Relaxed point defects in SbGe7Cu24 (Imm2)

Each is one defect in a periodic cell, named by the atoms that it adds and removes. Nearby atoms may have rearranged, and its site needn't be the most stable one. Unless it was free, the lattice is the bulk crystal's, which may come from another functional.

Ge in place of one Sb atom (Cu48Ge15Sb), relaxed in r2SCAN:
64
Lattice="8.3458 -5.2372 0 8.3458 5.2372 0 0 5.2372 9.0545" pbc="T T T"
Cu 9.389 -3.999 0.75
Cu 5.216 1.309 0.737
Cu 13.562 1.309 0.737
Cu 9.389 1.381 0.75
Ge 5.2 -1.309 0.787
Sb 9.389 -1.309 0.776
Ge 13.578 -1.309 0.787
Ge 9.389 3.928 0.786
Cu 3.132 -0.018 1.53
Cu 7.3 2.636 1.53
Cu 11.478 2.636 1.53
Cu 7.3 5.22 1.53
Cu 7.248 -2.653 1.553
Cu 7.248 0.035 1.553
Cu 11.53 0.035 1.553
Cu 3.184 2.584 1.553
Cu 5.205 0.006 3.012
Cu 13.573 0.006 3.012
Cu 5.227 2.613 3.012
Cu 9.389 2.628 3.013
Cu 13.551 2.613 3.012
Cu 9.389 5.228 3.013
Cu 9.389 -2.669 3.054
Cu 9.389 0.051 3.054
Cu 7.302 -1.309 3.783
Ge 3.136 1.301 3.755
Ge 7.296 1.318 3.755
Ge 11.482 1.318 3.755
Cu 3.131 3.928 3.783
Cu 7.298 3.928 3.787
Cu 11.48 3.928 3.787
Ge 7.296 6.538 3.755
Ge 9.389 -1.309 5.319
Cu 5.216 1.309 5.273
Cu 9.389 1.309 5.273
Cu 13.562 1.309 5.273
Ge 5.211 3.928 5.317
Ge 9.389 3.928 5.298
Ge 13.567 3.928 5.317
Cu 9.389 6.547 5.273
Cu 7.306 -0.008 6.049
Cu 3.126 2.627 6.049
Cu 7.294 2.622 6.042
Cu 11.484 2.622 6.042
Cu 3.126 5.229 6.049
Cu 7.294 5.234 6.042
Cu 11.484 5.234 6.042
Cu 7.306 7.864 6.049
Cu 9.389 0.002 7.525
Cu 5.199 2.605 7.521
Cu 9.389 2.585 7.47
Cu 13.579 2.605 7.521
Cu 5.199 5.251 7.521
Cu 9.389 5.271 7.47
Cu 13.579 5.251 7.521
Cu 9.389 7.854 7.525
Ge 7.299 1.306 8.262
Cu 3.125 3.928 8.304
Cu 7.233 3.928 8.262
Cu 11.545 3.928 8.262
Ge 3.134 6.543 8.262
Ge 7.299 6.55 8.262
Ge 11.479 6.55 8.262
Cu 7.307 9.165 8.304

One Sb vacancy (Cu48Ge14Sb), relaxed in r2SCAN:
63
Lattice="8.3458 -5.2372 0 8.3458 5.2372 0 0 5.2372 9.0545" pbc="T T T"
Cu 9.389 -3.999 0.742
Cu 5.212 1.26 0.731
Cu 9.389 1.381 0.742
Cu 13.558 1.359 0.731
Sb 9.371 -1.309 0.777
Ge 13.579 -1.309 0.787
Ge 9.409 3.928 0.787
Cu 7.211 -2.618 1.532
Cu 3.164 -0.041 1.513
Cu 7.211 -0.001 1.532
Cu 11.534 0.038 1.544
Cu 3.189 2.58 1.544
Cu 7.298 2.629 1.525
Cu 11.51 2.66 1.513
Cu 7.298 5.227 1.525
Cu 5.201 -0.042 2.967
Cu 13.575 0.039 2.99
Cu 5.229 2.579 2.99
Cu 9.376 2.625 3.01
Cu 13.547 2.66 2.967
Cu 9.376 5.231 3.01
Cu 9.407 -2.675 3.051
Cu 9.407 0.057 3.051
Ge 3.152 1.283 3.74
Ge 7.284 1.298 3.738
Ge 11.498 1.335 3.74
Ge 7.284 6.558 3.738
Cu 7.296 -1.309 3.751
Cu 3.155 3.928 3.785
Cu 7.278 3.928 3.792
Cu 11.482 3.928 3.755
Ge 9.38 -1.309 5.322
Cu 5.219 1.317 5.271
Cu 9.387 1.31 5.269
Cu 13.565 1.302 5.271
Ge 5.214 3.928 5.338
Ge 9.398 3.928 5.307
Ge 13.566 3.928 5.321
Cu 9.387 6.546 5.269
Cu 7.29 -0.007 6.057
Cu 3.118 2.628 6.051
Cu 7.304 2.626 6.054
Cu 11.5 2.621 6.051
Cu 3.118 5.228 6.051
Cu 7.304 5.23 6.054
Cu 11.5 5.235 6.051
Cu 7.29 7.863 6.057
Cu 9.36 0.007 7.531
Cu 5.198 2.616 7.537
Cu 9.42 2.567 7.481
Cu 13.577 2.611 7.528
Cu 5.198 5.24 7.537
Cu 13.577 5.245 7.528
Cu 9.42 5.289 7.481
Cu 9.36 7.849 7.531
Ge 7.262 1.365 8.298
Cu 3.149 3.928 8.313
Cu 7.201 3.928 8.29
Cu 11.55 3.928 8.282
Ge 3.166 6.482 8.298
Ge 7.262 6.491 8.298
Ge 11.511 6.611 8.298
Cu 7.295 9.165 8.323
